Relaxed structures: Fm-3m PbF2(111) on Fm-3m Cs2PtCl6(111)

3 cells of PbF2(111) on 1 of Cs2PtCl6(111), with [11-2] along [10-1]; the film is strained by −0.5% and −0.5% in the plane and +0.7% along its normal. The learned potential PET-MAD placed the film on the substrate, for up to three pairs of terminations. DFT then relaxed up to 6 Å on each side of the interface, with the rest of the substrate held and the rest of the film rigid, and the same atoms of each slab alone.

The interface (24 Cl, 8 Cs, 36 F, 18 Pb and 4 Pt atoms), relaxed in r2SCAN+rVV10:
90
Lattice="7.1792 0 0 -3.5896 6.2174 0 0 0 56" pbc="T T F"
Cl 1.66 0.959 7.243
Cl 5.527 0.957 7.247
Cs 0.005 4.144 7.184
Cl 3.59 4.309 7.244
Pt 0.004 0.002 8.593
Cl 0.001 1.907 9.952
Cl -1.935 5.267 9.954
Cl 1.942 5.265 9.951
Cs 3.595 2.077 10.097
Cs 0 0 13.031
Cl 3.59 0.163 13.146
Cl 1.936 3.027 13.146
Cl 5.243 3.027 13.146
Pt 3.59 2.072 14.497
Cl 1.936 1.118 15.847
Cl 5.243 1.118 15.847
Cl 3.59 3.982 15.847
Cs 0 4.145 15.962
Cs 3.59 2.072 18.893
Cl 0 2.235 19.008
Cl -1.654 5.1 19.008
Cl 1.654 5.1 19.008
Pt 0 4.145 20.358
Cl -1.654 3.19 21.709
Cl 1.654 3.19 21.709
Cl 0 6.054 21.709
Cs 0 0 21.824
Cs -0.014 4.155 24.782
Cl 1.621 0.953 24.878
Cl 5.53 0.955 24.869
Cl 3.575 4.341 24.88
Pt 7.162 0.014 26.266
Cs 3.574 2.084 27.456
Cl -0.016 1.928 27.608
Cl -1.962 5.277 27.624
Cl 1.912 5.282 27.61
F -0.075 4.231 30.228
F 3.51 2.163 30.267
F 7.102 0.086 30.524
Pb 2.3 0.045 30.988
Pb -1.228 2.169 30.991
Pb 2.288 4.264 30.984
F 4.678 0.061 31.899
F 1.107 2.201 31.9
F -2.426 4.221 31.9
F 2.298 0.092 33.438
F 5.91 2.144 33.435
F 2.327 4.245 33.439
Pb 4.708 0.088 34.365
Pb 1.12 2.161 34.367
Pb 4.706 4.233 34.367
F 7.101 0.088 35.23
F 3.511 2.161 35.23
F -0.078 4.233 35.23
F 4.708 0.089 36.928
F 1.119 2.161 36.928
F 4.708 4.234 36.928
Pb 7.103 0.088 37.795
Pb 3.513 2.16 37.795
Pb -0.076 4.232 37.795
F 2.315 0.088 38.657
F 5.904 2.161 38.657
F 2.315 4.233 38.657
F 7.101 0.089 40.354
F 3.512 2.161 40.354
F -0.078 4.234 40.354
Pb 2.317 0.088 41.221
Pb 5.906 2.16 41.221
Pb 2.317 4.232 41.221
F 4.708 0.088 42.083
F 1.118 2.161 42.083
F 4.708 4.233 42.083
F 2.315 0.089 43.78
F 5.905 2.161 43.78
F 2.315 4.234 43.78
Pb 4.707 0.09 44.664
Pb 1.117 2.162 44.664
Pb 4.707 4.235 44.664
F 7.102 0.089 45.597
F 3.512 2.161 45.597
F -0.077 4.234 45.597
F 4.707 0.095 47.135
F 1.117 2.167 47.135
F 4.707 4.24 47.135
Pb 7.097 0.091 48.074
Pb 3.508 2.163 48.074
Pb -0.082 4.236 48.074
F 2.315 0.093 48.763
F 5.905 2.165 48.763
F 2.315 4.238 48.763

The strained slab of Fm-3m PbF2(111) alone (36 F and 18 Pb atoms), relaxed in r2SCAN+rVV10:
54
Lattice="7.1792 0 0 -3.5896 6.2174 0 0 0 32" pbc="T T F"
F 7.097 0.095 6.788
F 3.507 2.168 6.788
F -0.081 4.24 6.787
Pb 2.31 0.093 7.467
Pb 5.899 2.166 7.466
Pb 2.31 4.238 7.467
F 4.704 0.095 8.388
F 1.114 2.167 8.388
F 4.704 4.239 8.388
F 2.31 0.094 9.917
F 5.9 2.166 9.917
F 2.311 4.238 9.917
Pb 4.703 0.094 10.852
Pb 1.114 2.166 10.852
Pb 4.704 4.238 10.852
F 7.097 0.093 11.724
F 3.508 2.166 11.724
F -0.082 4.238 11.724
F 4.705 0.094 13.421
F 1.115 2.167 13.421
F 4.705 4.239 13.421
Pb 7.099 0.093 14.288
Pb 3.51 2.165 14.288
Pb -0.08 4.238 14.288
F 2.311 0.093 15.15
F 5.901 2.166 15.15
F 2.311 4.238 15.15
F 7.098 0.094 16.848
F 3.508 2.167 16.848
F -0.082 4.239 16.848
Pb 2.313 0.093 17.715
Pb 5.903 2.165 17.715
Pb 2.313 4.238 17.715
F 4.704 0.093 18.577
F 1.114 2.166 18.577
F 4.704 4.238 18.577
F 2.311 0.094 20.274
F 5.901 2.167 20.274
F 2.312 4.239 20.274
Pb 4.703 0.095 21.158
Pb 1.113 2.167 21.158
Pb 4.703 4.24 21.158
F 7.098 0.094 22.09
F 3.509 2.167 22.09
F -0.081 4.239 22.09
F 4.703 0.1 23.628
F 1.113 2.172 23.628
F 4.703 4.245 23.628
Pb 7.093 0.096 24.567
Pb 3.504 2.168 24.567
Pb -0.086 4.241 24.567
F 2.311 0.098 25.257
F 5.901 2.17 25.257
F 2.311 4.243 25.257
